Relaxed structures: Fm-3m Al(100) on Imma SiB3(100)

10 cells of Al(100) on 1 of SiB3(100), with [01-3] along [001]; the film is strained by −0.3% and −1.4% in the plane and +1.1% along its normal. The learned potential PET-MAD placed the film on the substrate, for up to three pairs of terminations. DFT then relaxed up to 6 Å on each side of the interface, with the rest of the substrate held and the rest of the film rigid, and the same atoms of each slab alone.

The interface (Al60B144Si48), relaxed in r2SCAN+rVV10:
252
Lattice="6.1996 0 0 0 12.5422 0 0 0 50.4" pbc="T T F"
Si 0.878 3.12 7.167
Si 5.349 9.391 7.152
B 5.392 0.054 7.635
B 5.416 6.2 7.633
B 0.81 6.325 7.641
B 0.786 12.472 7.637
B 0.09 1.461 8.025
B 0.117 4.791 8.036
B 6.113 7.732 8.026
B 6.087 11.064 8.033
B 1.468 0.83 8.93
B 4.787 1.018 8.91
Si 3.071 1.993 8.933
B 4.809 5.244 8.912
B 1.488 5.439 8.942
B 4.734 7.1 8.929
B 1.415 7.292 8.912
Si 3.13 8.266 8.927
B 1.392 11.515 8.913
B 4.713 11.708 8.937
Si 3.091 4.279 8.956
Si 3.109 10.549 8.954
B 0.035 1.424 9.859
B 0.052 4.848 9.867
B 6.164 7.695 9.86
B 6.149 11.119 9.865
B 5.236 0.046 10.375
B 5.247 6.225 10.373
B 0.963 6.318 10.376
B 0.952 12.495 10.374
Si 0.398 3.131 10.908
Si 5.808 9.403 10.909
Si 2.701 3.131 11.203
Si 3.504 9.402 11.201
B 4.063 0.028 11.637
B 4.067 6.243 11.636
B 2.137 6.299 11.638
B 2.132 12.514 11.636
B 3.08 1.409 12.182
B 3.081 4.861 12.182
B 3.12 7.68 12.182
B 3.12 11.132 12.182
B 1.681 0.869 13.099
B 4.488 0.934 13.099
Si 6.184 1.94 13.099
Si 6.184 4.332 13.099
B 4.488 5.337 13.099
B 1.681 5.402 13.099
B 4.519 7.14 13.099
B 1.712 7.205 13.099
Si 0.016 8.211 13.099
Si 0.016 10.603 13.099
B 1.712 11.608 13.099
B 4.519 11.673 13.099
B 3.084 1.414 14.025
B 3.084 4.857 14.025
B 3.116 7.685 14.025
B 3.116 11.128 14.025
B 4.062 0.02 14.562
B 2.137 6.291 14.562
B 4.062 6.251 14.562
B 2.137 12.522 14.562
Si 2.706 3.136 15.034
Si 3.494 9.407 15.034
Si 0.394 3.136 15.339
Si 5.806 9.407 15.339
B 5.237 0.02 15.812
B 0.963 6.291 15.812
B 5.237 6.251 15.812
B 0.963 12.522 15.812
B 0.016 1.414 16.349
B 0.016 4.857 16.349
B 6.184 7.685 16.349
B 6.184 11.128 16.349
B 1.419 0.869 17.275
B 4.812 0.934 17.275
Si 3.116 1.94 17.275
Si 3.116 4.332 17.275
B 4.812 5.337 17.275
B 1.419 5.402 17.275
B 4.781 7.14 17.275
B 1.388 7.205 17.275
Si 3.084 8.211 17.275
Si 3.084 10.603 17.275
B 1.388 11.608 17.275
B 4.781 11.673 17.275
B 0.016 1.414 18.201
B 0.016 4.857 18.201
B 6.184 7.685 18.201
B 6.184 11.128 18.201
B 5.237 0.02 18.738
B 0.963 6.291 18.738
B 5.237 6.251 18.738
B 0.963 12.522 18.738
Si 0.394 3.136 19.211
Si 5.806 9.407 19.211
Si 2.706 3.136 19.515
Si 3.494 9.407 19.515
B 4.062 0.02 19.988
B 2.137 6.291 19.988
B 4.062 6.251 19.988
B 2.137 12.522 19.988
B 3.084 1.414 20.525
B 3.084 4.857 20.525
B 3.116 7.685 20.525
B 3.116 11.128 20.525
B 1.681 0.869 21.451
B 4.488 0.934 21.451
Si 6.184 1.94 21.451
Si 6.184 4.332 21.451
B 4.488 5.337 21.451
B 1.681 5.402 21.451
B 4.519 7.14 21.451
B 1.712 7.205 21.451
Si 0.016 8.211 21.451
Si 0.016 10.603 21.451
B 1.712 11.608 21.451
B 4.519 11.673 21.451
B 3.084 1.414 22.377
B 3.084 4.857 22.377
B 3.116 7.685 22.377
B 3.116 11.128 22.377
B 4.062 0.02 22.914
B 2.137 6.291 22.914
B 4.062 6.251 22.914
B 2.137 12.522 22.914
Si 2.706 3.136 23.387
Si 3.494 9.407 23.387
Si 0.394 3.136 23.691
Si 5.806 9.407 23.691
B 5.237 0.02 24.164
B 0.963 6.291 24.164
B 5.237 6.251 24.164
B 0.963 12.522 24.164
B 0.016 1.414 24.701
B 0.016 4.857 24.701
B 6.184 7.685 24.701
B 6.184 11.128 24.701
B 1.419 0.869 25.627
B 4.812 0.934 25.627
Si 3.116 1.94 25.627
Si 3.116 4.332 25.627
B 4.812 5.337 25.627
B 1.419 5.402 25.627
B 4.781 7.14 25.627
B 1.388 7.205 25.627
Si 3.084 8.211 25.627
Si 3.084 10.603 25.627
B 1.388 11.608 25.627
B 4.781 11.673 25.627
B 0.017 1.421 26.547
B 0.018 4.852 26.541
B 6.184 7.693 26.547
B 6.179 11.123 26.54
B 5.242 0.023 27.09
B 0.957 6.291 27.092
B 5.242 6.256 27.09
B 0.956 12.524 27.091
Si 0.374 3.136 27.555
Si 5.831 9.405 27.556
Si 2.695 3.122 27.875
Si 3.508 9.391 27.879
B 4.087 0.016 28.365
B 2.112 6.284 28.367
B 4.085 6.256 28.365
B 2.114 12.522 28.365
B 3.076 1.393 28.895
B 3.097 4.855 28.867
B 3.098 7.666 28.898
B 3.121 11.127 28.867
B 4.518 0.912 29.839
Si 0 4.238 29.769
B 4.539 5.322 29.805
B 1.661 5.358 29.814
B 4.539 7.141 29.845
Si 0.018 10.508 29.764
B 1.685 11.588 29.804
B 4.563 11.636 29.812
B 1.645 0.837 29.854
B 1.666 7.147 29.854
Si 6.19 1.975 29.953
Si 0.003 8.245 29.971
B 3.069 1.388 30.702
B 3.103 4.803 30.655
B 3.1 7.657 30.705
B 3.133 11.077 30.654
B 2.243 6.199 31.283
B 4.029 6.224 31.273
B 2.241 12.452 31.28
B 4.027 12.522 31.273
Si 2.767 3.122 31.699
Si 2.804 9.395 31.697
Al 5.402 0.025 33.084
Al 0.606 2.526 33.073
Al 5.403 6.286 33.084
Al 0.616 8.792 33.053
Al 2.985 1.1 33.188
Al 1.616 5.088 33.164
Al 2.99 7.374 33.191
Al 1.613 11.353 33.162
Al 4.388 3.658 33.411
Al 4.403 9.935 33.42
Al 1.121 0.603 35.184
Al 4.842 1.772 35.236
Al 6.147 4.346 35.226
Al 3.612 5.561 35.187
Al 1.122 6.877 35.185
Al 4.846 8.043 35.236
Al 2.37 9.357 35.249
Al 6.153 10.615 35.231
Al 3.613 11.833 35.188
Al 2.366 3.085 35.252
Al 3.002 1.191 37.173
Al 0.512 2.45 37.206
Al 4.254 3.704 37.225
Al 1.771 4.962 37.209
Al 5.479 6.2 37.196
Al 3.003 7.462 37.172
Al 0.514 8.722 37.207
Al 4.255 9.974 37.225
Al 1.774 11.233 37.21
Al 5.478 12.471 37.197
Al 1.149 0.568 39.2
Al 4.869 1.822 39.2
Al 2.389 3.076 39.2
Al 6.109 4.331 39.2
Al 3.629 5.585 39.2
Al 1.149 6.839 39.2
Al 4.869 8.093 39.2
Al 2.389 9.347 39.2
Al 6.109 10.602 39.2
Al 3.629 11.856 39.2
Al 3.009 1.196 41.228
Al 0.529 2.45 41.228
Al 4.249 3.704 41.228
Al 1.769 4.958 41.228
Al 5.489 6.213 41.228
Al 3.009 7.467 41.228
Al 0.529 8.721 41.228
Al 4.249 9.975 41.228
Al 1.769 11.23 41.228
Al 5.489 12.484 41.228
Al 1.15 0.567 43.271
Al 4.87 1.821 43.271
Al 2.39 3.075 43.271
Al 6.11 4.33 43.271
Al 3.63 5.584 43.271
Al 1.15 6.838 43.271
Al 4.87 8.092 43.271
Al 2.39 9.347 43.271
Al 6.11 10.601 43.271
Al 3.63 11.855 43.271

The strained slab of Fm-3m Al(100) alone (Al60), relaxed in r2SCAN+rVV10:
60
Lattice="6.1996 0 0 0 12.5422 0 0 0 24" pbc="T T F"
Al 2.996 1.197 7.064
Al 0.516 2.452 7.064
Al 4.236 3.706 7.064
Al 1.756 4.96 7.064
Al 5.476 6.214 7.064
Al 2.996 7.468 7.064
Al 0.516 8.723 7.064
Al 4.236 9.977 7.064
Al 1.756 11.231 7.064
Al 5.476 12.485 7.064
Al 1.137 0.57 9.067
Al 4.856 1.825 9.067
Al 2.376 3.079 9.067
Al 6.096 4.333 9.067
Al 3.616 5.587 9.067
Al 1.137 6.841 9.067
Al 4.856 8.096 9.067
Al 2.376 9.35 9.067
Al 6.096 10.604 9.067
Al 3.616 11.858 9.067
Al 2.996 1.197 11.044
Al 0.516 2.451 11.044
Al 4.236 3.706 11.044
Al 1.756 4.96 11.044
Al 5.476 6.214 11.044
Al 2.996 7.468 11.044
Al 0.516 8.723 11.044
Al 4.236 9.977 11.044
Al 1.756 11.231 11.044
Al 5.476 12.485 11.044
Al 1.136 0.57 13.015
Al 4.856 1.824 13.015
Al 2.376 3.078 13.015
Al 6.096 4.333 13.015
Al 3.616 5.587 13.015
Al 1.136 6.841 13.015
Al 4.856 8.095 13.015
Al 2.376 9.349 13.015
Al 6.096 10.604 13.015
Al 3.616 11.858 13.015
Al 2.996 1.198 15.043
Al 0.516 2.452 15.043
Al 4.236 3.706 15.043
Al 1.756 4.96 15.043
Al 5.475 6.215 15.043
Al 2.996 7.469 15.043
Al 0.516 8.723 15.043
Al 4.236 9.977 15.043
Al 1.756 11.232 15.043
Al 5.475 12.486 15.043
Al 1.137 0.569 17.086
Al 4.856 1.823 17.086
Al 2.377 3.078 17.086
Al 6.096 4.332 17.086
Al 3.616 5.586 17.086
Al 1.137 6.84 17.086
Al 4.856 8.094 17.086
Al 2.377 9.349 17.086
Al 6.096 10.603 17.086
Al 3.616 11.857 17.086

The interface (Al60B144Si48), relaxed in r2SCAN+rVV10:
252
Lattice="6.1996 0 0 0 12.5422 0 0 0 50.4" pbc="T T F"
Si 3.209 9.412 6.871
Si 5.437 9.403 7.407
B 0.766 0.062 7.786
B 5.363 0.109 7.839
B 0.764 6.2 7.784
B 5.361 6.152 7.84
B 6.125 7.674 8.154
B 6.126 11.131 8.156
B 0.007 1.439 8.303
B 0.007 4.824 8.301
Si 3.087 8.169 8.893
Si 3.088 10.624 8.931
B 1.453 0.928 9.095
B 4.759 1.021 9.15
Si 3.089 2.025 9.129
Si 3.087 4.229 9.133
B 4.755 5.235 9.148
B 1.454 5.333 9.095
B 4.716 7.076 9.122
B 1.397 7.182 9.056
B 1.399 11.622 9.058
B 4.718 11.726 9.123
B 6.17 7.659 9.993
B 6.172 11.147 9.996
B 0.025 1.46 10.069
B 0.023 4.801 10.067
B 0.966 6.275 10.543
B 0.968 12.529 10.545
B 5.245 0.045 10.572
B 5.244 6.218 10.569
Si 5.812 9.402 11.018
Si 0.419 3.131 11.115
Si 3.485 9.407 11.275
Si 2.733 3.134 11.389
B 4.063 0.021 11.816
B 4.062 6.246 11.815
B 2.141 6.293 11.805
B 2.143 12.517 11.806
B 3.12 7.692 12.337
B 3.121 11.119 12.342
B 3.083 1.411 12.364
B 3.082 4.859 12.366
B 1.681 0.869 13.269
B 4.488 0.934 13.269
Si 6.184 1.94 13.269
Si 6.184 4.332 13.269
B 4.488 5.337 13.269
B 1.681 5.402 13.269
B 4.519 7.14 13.269
B 1.712 7.205 13.269
Si 0.016 8.211 13.269
Si 0.016 10.603 13.269
B 1.712 11.608 13.269
B 4.519 11.673 13.269
B 3.084 1.414 14.195
B 3.084 4.857 14.195
B 3.116 7.685 14.195
B 3.116 11.128 14.195
B 4.062 0.02 14.732
B 2.137 6.291 14.732
B 4.062 6.251 14.732
B 2.137 12.522 14.732
Si 2.706 3.136 15.205
Si 3.494 9.407 15.205
Si 0.394 3.136 15.509
Si 5.806 9.407 15.509
B 5.237 0.02 15.982
B 0.963 6.291 15.982
B 5.237 6.251 15.982
B 0.963 12.522 15.982
B 0.016 1.414 16.519
B 0.016 4.857 16.519
B 6.184 7.685 16.519
B 6.184 11.128 16.519
B 1.419 0.869 17.445
B 4.812 0.934 17.445
Si 3.116 1.94 17.445
Si 3.116 4.332 17.445
B 4.812 5.337 17.445
B 1.419 5.402 17.445
B 4.781 7.14 17.445
B 1.388 7.205 17.445
Si 3.084 8.211 17.445
Si 3.084 10.603 17.445
B 1.388 11.608 17.445
B 4.781 11.673 17.445
B 0.016 1.414 18.372
B 0.016 4.857 18.372
B 6.184 7.685 18.372
B 6.184 11.128 18.372
B 5.237 0.02 18.908
B 0.963 6.291 18.908
B 5.237 6.251 18.908
B 0.963 12.522 18.908
Si 0.394 3.136 19.381
Si 5.806 9.407 19.381
Si 2.706 3.136 19.685
Si 3.494 9.407 19.685
B 4.062 0.02 20.159
B 2.137 6.291 20.159
B 4.062 6.251 20.159
B 2.137 12.522 20.159
B 3.084 1.414 20.695
B 3.084 4.857 20.695
B 3.116 7.685 20.695
B 3.116 11.128 20.695
B 1.681 0.869 21.622
B 4.488 0.934 21.622
Si 6.184 1.94 21.622
Si 6.184 4.332 21.622
B 4.488 5.337 21.622
B 1.681 5.402 21.622
B 4.519 7.14 21.622
B 1.712 7.205 21.622
Si 0.016 8.211 21.622
Si 0.016 10.603 21.622
B 1.712 11.608 21.622
B 4.519 11.673 21.622
B 3.084 1.414 22.548
B 3.084 4.857 22.548
B 3.116 7.685 22.548
B 3.116 11.128 22.548
B 4.062 0.02 23.084
B 2.137 6.291 23.084
B 4.062 6.251 23.084
B 2.137 12.522 23.084
Si 2.706 3.136 23.557
Si 3.494 9.407 23.557
Si 0.394 3.136 23.862
Si 5.806 9.407 23.862
B 5.237 0.02 24.335
B 0.963 6.291 24.335
B 5.237 6.251 24.335
B 0.963 12.522 24.335
B 0.016 1.414 24.872
B 0.016 4.857 24.872
B 6.184 7.685 24.872
B 6.184 11.128 24.872
B 1.419 0.869 25.798
B 4.812 0.934 25.798
Si 3.116 1.94 25.798
Si 3.116 4.332 25.798
B 4.812 5.337 25.798
B 1.419 5.402 25.798
B 4.781 7.14 25.798
B 1.388 7.205 25.798
Si 3.084 8.211 25.798
Si 3.084 10.603 25.798
B 1.388 11.608 25.798
B 4.781 11.673 25.798
B 0.018 1.409 26.724
B 0.016 4.866 26.731
B 6.182 7.701 26.708
B 6.184 11.117 26.712
B 5.245 0.005 27.261
B 0.958 6.312 27.256
B 5.235 6.275 27.267
B 0.967 12.509 27.262
Si 0.393 3.131 27.734
Si 5.831 9.404 27.732
Si 2.714 3.135 28.034
Si 3.514 9.406 28.058
B 2.12 6.345 28.515
B 4.059 6.307 28.535
B 2.144 12.487 28.525
B 4.087 12.525 28.53
B 3.107 1.385 29.036
B 3.067 4.9 29.014
B 3.087 7.719 29.097
B 3.124 11.106 29.084
Si 0.018 1.901 29.932
Si 6.16 4.385 29.92
B 1.64 5.436 29.93
B 1.697 0.837 29.969
B 4.534 0.895 29.978
B 4.474 5.372 29.971
B 1.654 7.214 30.002
B 4.498 7.172 30.049
Si 0.018 10.534 30.015
B 1.702 11.597 30.008
B 4.554 11.639 30.009
Si 6.175 8.272 30.064
B 3.123 1.417 30.835
B 3.052 4.838 30.797
B 3.13 11.126 30.93
B 3.06 7.67 30.96
B 2.254 0.012 31.445
B 4.037 0.017 31.438
B 2.162 6.228 31.429
B 3.949 6.212 31.44
Si 2.793 3.13 31.743
Si 0.46 3.178 31.877
Al 3.529 9.43 32.145
Al 1.48 11.136 33.076
Al 1.974 7.665 33.216
Al 1.04 5.221 33.267
Al 5.882 9.162 33.281
Al 2.068 1.162 33.443
Al 4.93 12.183 33.383
Al 4.701 6.288 33.452
Al 5.707 2.336 33.852
Al 3.412 3.725 33.956
Al 3.95 8.218 35.235
Al 0.265 6.998 35.35
Al 2.701 5.777 35.426
Al 1.521 9.433 35.41
Al 2.806 11.818 35.364
Al 0.312 0.474 35.489
Al 5.317 4.487 35.529
Al 5.236 10.616 35.532
Al 3.903 1.707 35.581
Al 1.446 3.104 35.574
Al 3.389 3.783 37.439
Al 4.604 6.319 37.43
Al 2.143 7.56 37.429
Al 3.377 10.013 37.439
Al 2.078 1.211 37.488
Al 5.797 2.477 37.487
Al 0.912 5.056 37.46
Al 5.854 8.742 37.466
Al 0.906 11.232 37.474
Al 4.599 12.498 37.508
Al 0.267 0.616 39.482
Al 3.986 1.87 39.482
Al 1.506 3.124 39.482
Al 5.226 4.379 39.482
Al 2.746 5.633 39.482
Al 0.267 6.887 39.482
Al 3.986 8.141 39.482
Al 1.506 9.396 39.482
Al 5.226 10.65 39.482
Al 2.746 11.904 39.482
Al 2.126 1.244 41.51
Al 5.846 2.498 41.51
Al 3.366 3.752 41.51
Al 0.886 5.007 41.51
Al 4.606 6.261 41.51
Al 2.126 7.515 41.51
Al 5.846 8.769 41.51
Al 3.366 10.024 41.51
Al 0.886 11.278 41.51
Al 4.606 12.532 41.51
Al 0.267 0.615 43.553
Al 3.987 1.869 43.553
Al 1.507 3.124 43.553
Al 5.227 4.378 43.553
Al 2.747 5.632 43.553
Al 0.267 6.886 43.553
Al 3.987 8.14 43.553
Al 1.507 9.395 43.553
Al 5.227 10.649 43.553
Al 2.747 11.903 43.553
